Relaxed surfaces of MgMoO4 (P-1)

Miller indices refer to the conventional cell with roughly a = 5.5 Å, b = 5.0 Å, c = 6.7 Å, alpha = 62.3°, beta = 83.4°, gamma = 78.9°. A slab's termination, or an adsorbate's site, needn't be the most stable one. Unless it was free, the lattice is the bulk crystal's, which may come from another functional.

A (110) slab (6 Mg, 6 Mo and 24 O atoms), relaxed in r2SCAN:
36
Lattice="6.6916 0 0 1.7711 6.4776 0 0 0 25.9209" pbc="T T F"
O 0.228 0.799 6.834
O 2.76 5.01 8.292
Mo 0.571 0.248 8.392
O 6.933 3.571 8.807
O 2.047 1.21 9.008
Mg 2.238 3.256 8.992
O 5.785 0.441 9.38
O 4.21 2.749 9.394
Mg 3.864 0.737 9.819
Mo 5.66 3.613 9.998
O 5.206 5.3 10.458
O 2.147 3.653 10.988
O 6.191 2.783 11.429
O 3.372 1.208 11.825
Mo 2.794 2.833 12.365
O 2.626 6.309 12.367
Mg 4.637 5.817 12.483
O 4.182 3.825 12.945
O 6.654 5.248 12.976
Mg 6.198 3.256 13.438
O 1.517 2.764 13.553
Mo 8.041 6.24 13.556
O 5.692 1.387 14.096
O 4.645 6.29 14.492
O 1.997 5.42 14.933
O 5.63 3.773 15.463
Mo 5.175 5.46 15.923
Mg 5.2 1.858 16.101
O 3.28 2.155 16.541
O 6.626 6.324 16.527
O 7.017 1.386 16.913
Mg 1.906 5.817 16.929
O 3.903 5.502 17.113
Mo 1.801 2.348 17.529
O 1.384 4.063 17.629
O 2.145 1.797 19.087

A (100) slab (4 Mg, 4 Mo and 16 O atoms), relaxed in r2SCAN:
24
Lattice="5.0456 0 0 1.8991 5.9056 0 0 0 23.9354" pbc="T T F"
O 1.534 2.675 7.374
O 2.384 5.823 7.542
Mg 2.944 3.973 8.133
Mo 0.6 1.508 8.309
O 4.013 2.219 8.692
O 4.696 4.834 8.846
O 1.406 1.303 9.837
O 2.101 3.968 9.984
Mo 5.525 4.659 10.36
Mg 3.086 2.19 10.625
O 3.809 0.338 11.064
O 4.586 3.52 11.387
O 2.358 2.386 12.548
O 3.135 5.567 12.872
Mg 3.859 3.716 13.31
Mo 1.419 1.246 13.575
O 4.843 1.938 13.952
O 5.538 4.603 14.099
O 2.248 1.071 15.09
O 2.932 3.687 15.244
Mo 6.345 4.397 15.626
Mg 4.001 1.933 15.802
O 4.561 0.082 16.394
O 5.411 3.231 16.561

A (001) slab (4 Mg, 4 Mo and 16 O atoms), relaxed in r2SCAN:
24
Lattice="5.0456 0 0 0.8808 5.2679 0 0 0 26.9592" pbc="T T F"
O 4.749 4.324 7.383
O 3.403 2.152 8.567
Mo 4.373 3.592 8.851
O 0.882 3.112 9.692
Mg 2.016 1.417 9.823
O 3.396 4.754 9.886
O 0.46 0.708 11.129
Mg 2.008 4.069 11.308
O 3.009 2.234 11.394
Mo 4.589 1.844 12.183
O 5.448 3.337 12.351
O 2.83 4.534 13.173
O 4.344 1.209 13.786
O 1.726 2.407 14.609
Mo 2.585 3.899 14.776
O 4.165 3.509 15.566
Mg 5.166 1.675 15.651
O 1.668 5.035 15.83
O 3.778 0.99 17.073
Mg 5.158 4.326 17.136
O 1.246 2.632 17.268
Mo 2.801 2.152 18.108
O 3.77 3.592 18.392
O 2.425 1.419 19.576

A (010) slab (6 Mg, 6 Mo and 24 O atoms), relaxed in r2SCAN:
36
Lattice="5.341 0 0 0.7536 6.649 0 0 0 26.8237" pbc="T T F"
O 1.571 2.247 7.25
O 1.236 5.14 7.425
Mg 0.83 0.439 7.679
O 4.425 0.984 8.261
Mo 1.731 3.674 8.295
O 3.395 3.894 8.759
O 1.91 0.176 9.259
Mo 3.541 0.597 9.726
O 0.838 3.309 9.821
O 4.989 5.846 10.504
Mg 4.374 3.917 10.627
O 3.46 2.046 10.795
O 2.653 4.599 11.683
Mg 1.729 2.707 11.751
O 1.129 0.754 12.021
O 5.313 3.405 12.511
Mo 2.528 5.99 12.823
O 4.15 6.365 13.292
O 2.776 2.577 13.532
Mo 4.399 2.952 14
O 1.614 5.537 14.312
O 5.044 1.539 14.803
O 4.274 4.344 15.141
Mg 5.198 6.236 15.072
O 2.713 0.248 16.029
Mg 2.552 5.026 16.197
O 1.938 3.097 16.32
O 0.748 5.633 17.003
Mo 2.632 1.697 17.098
O 4.263 2.117 17.565
O 3.532 5.049 18.065
Mo 5.196 5.268 18.529
O 1.748 1.309 18.563
Mg 5.343 1.854 19.144
O 5.691 3.802 19.399
O 4.602 0.046 19.574
